Relaxed structures: Im-3m Nb(110) on P4/mcc NbTe4(100)

12 cells of Nb(110) on 2 of NbTe4(100), with [001] along [010]; the film is strained by −0.6% and −1.3% in the plane and +1.7% along its normal. The learned potential PET-MAD placed the film on the substrate, for up to three pairs of terminations. DFT then relaxed up to 6 Å on each side of the interface, with the rest of the substrate held and the rest of the film rigid, and the same atoms of each slab alone.

The interface (Nb68Te32), relaxed in r2SCAN+rVV10:
100
Lattice="6.5496 0 0 0 13.789 0 0 0 35.84" pbc="T T F"
Te 0.634 3.455 6.857
Te 5.909 6.892 6.857
Te 0.634 10.349 6.857
Te 5.909 13.787 6.857
Te 2.062 -0.001 7.94
Te 4.484 3.453 7.939
Te 2.062 6.894 7.94
Te 4.484 10.348 7.939
Nb 6.549 1.731 9.067
Nb 6.548 5.178 9.07
Nb 6.549 8.625 9.067
Nb 6.548 12.073 9.07
Te 4.402 0.003 9.936
Te 2.148 3.452 9.932
Te 4.402 6.898 9.936
Te 2.148 10.346 9.932
Te 1.03 0.003 11.176
Te 5.516 3.447 11.176
Te 1.03 6.897 11.176
Te 5.516 10.341 11.176
Te 5.606 6.915 13.321
Te 5.607 13.772 13.321
Te 0.878 3.448 13.411
Te 0.942 10.343 13.373
Te 2.199 0.051 14.465
Te 2.198 6.845 14.465
Te 4.448 3.448 14.563
Te 4.636 10.343 14.633
Nb 0.006 1.575 15.466
Nb 0.004 5.321 15.466
Nb 0.139 8.451 15.459
Nb 0.139 12.235 15.459
Te 2.363 10.342 16.546
Te 2.17 3.449 16.561
Te 4.456 7.005 16.704
Te 4.458 13.681 16.705
Te 1.041 0.049 17.596
Te 1.038 6.847 17.596
Te 5.588 3.449 17.68
Te 6.112 10.343 17.712
Nb 5.221 1.103 19.543
Nb 5.222 5.799 19.543
Nb 3.414 7.954 19.492
Nb 3.413 12.737 19.492
Nb 3.547 3.451 19.602
Nb 1.702 10.346 19.694
Nb 0.086 8.138 19.844
Nb 0.084 12.553 19.845
Nb 1.991 1.187 19.875
Nb 1.993 5.716 19.876
Nb 0.489 3.451 19.983
Nb 4.756 10.345 19.99
Nb 3.563 1.149 22.042
Nb 5.196 3.451 22.045
Nb 3.564 5.754 22.042
Nb 5.061 8.047 22.047
Nb 5.061 12.645 22.047
Nb 0.234 1.148 22.089
Nb 0.235 5.755 22.089
Nb 1.804 8.031 22.058
Nb 0.108 10.346 22.124
Nb 3.329 10.346 22.128
Nb 1.803 12.661 22.058
Nb 1.978 3.452 22.154
Nb 1.837 1.154 24.438
Nb 5.112 1.154 24.438
Nb 0.2 3.452 24.438
Nb 3.475 3.452 24.438
Nb 1.837 5.75 24.438
Nb 5.112 5.75 24.438
Nb 0.2 8.048 24.438
Nb 3.475 8.048 24.438
Nb 1.837 10.347 24.438
Nb 5.112 10.347 24.438
Nb 0.2 12.645 24.438
Nb 3.475 12.645 24.438
Nb 0.197 1.156 26.814
Nb 3.472 1.156 26.814
Nb 1.835 3.454 26.814
Nb 5.109 3.454 26.814
Nb 0.197 5.752 26.814
Nb 3.472 5.752 26.814
Nb 1.835 8.051 26.814
Nb 5.109 8.051 26.814
Nb 0.197 10.349 26.814
Nb 3.472 10.349 26.814
Nb 1.835 12.647 26.814
Nb 5.109 12.647 26.814
Nb 1.828 1.156 29.069
Nb 5.103 1.156 29.069
Nb 0.191 3.454 29.069
Nb 3.465 3.454 29.069
Nb 1.828 5.752 29.069
Nb 5.103 5.752 29.069
Nb 0.191 8.051 29.069
Nb 3.465 8.051 29.069
Nb 1.828 10.349 29.069
Nb 5.103 10.349 29.069
Nb 0.191 12.647 29.069
Nb 3.465 12.647 29.069

The strained slab of Im-3m Nb(110) alone (Nb60), relaxed in r2SCAN+rVV10:
60
Lattice="6.5496 0 0 0 13.789 0 0 0 22.4" pbc="T T F"
Nb 1.847 1.155 6.571
Nb 5.121 1.158 6.572
Nb 0.207 3.456 6.573
Nb 3.484 3.458 6.572
Nb 1.844 5.752 6.572
Nb 5.118 5.752 6.573
Nb 0.208 8.051 6.573
Nb 3.483 8.055 6.573
Nb 1.847 10.349 6.57
Nb 5.122 10.35 6.572
Nb 0.21 12.65 6.574
Nb 3.483 12.648 6.572
Nb 0.224 1.156 8.826
Nb 3.498 1.157 8.825
Nb 1.86 3.456 8.825
Nb 5.135 3.455 8.826
Nb 0.222 5.754 8.825
Nb 3.497 5.753 8.826
Nb 1.861 8.051 8.825
Nb 5.135 8.052 8.825
Nb 0.224 10.349 8.824
Nb 3.499 10.349 8.824
Nb 1.862 12.648 8.825
Nb 5.136 12.648 8.826
Nb 1.871 1.154 11.198
Nb 5.146 1.154 11.198
Nb 0.234 3.452 11.198
Nb 3.509 3.452 11.198
Nb 1.871 5.751 11.198
Nb 5.146 5.751 11.198
Nb 0.234 8.049 11.198
Nb 3.509 8.049 11.198
Nb 1.871 10.347 11.198
Nb 5.146 10.347 11.198
Nb 0.234 12.645 11.198
Nb 3.509 12.645 11.198
Nb 0.231 1.156 13.575
Nb 3.506 1.156 13.575
Nb 1.869 3.455 13.575
Nb 5.143 3.455 13.575
Nb 0.231 5.753 13.575
Nb 3.506 5.753 13.575
Nb 1.869 8.051 13.575
Nb 5.143 8.051 13.575
Nb 0.231 10.349 13.575
Nb 3.506 10.349 13.575
Nb 1.869 12.647 13.575
Nb 5.143 12.647 13.575
Nb 1.862 1.157 15.83
Nb 5.137 1.157 15.83
Nb 0.224 3.455 15.83
Nb 3.499 3.455 15.83
Nb 1.862 5.753 15.83
Nb 5.137 5.753 15.83
Nb 0.224 8.051 15.83
Nb 3.499 8.051 15.83
Nb 1.862 10.349 15.83
Nb 5.137 10.349 15.83
Nb 0.224 12.647 15.83
Nb 3.499 12.647 15.83
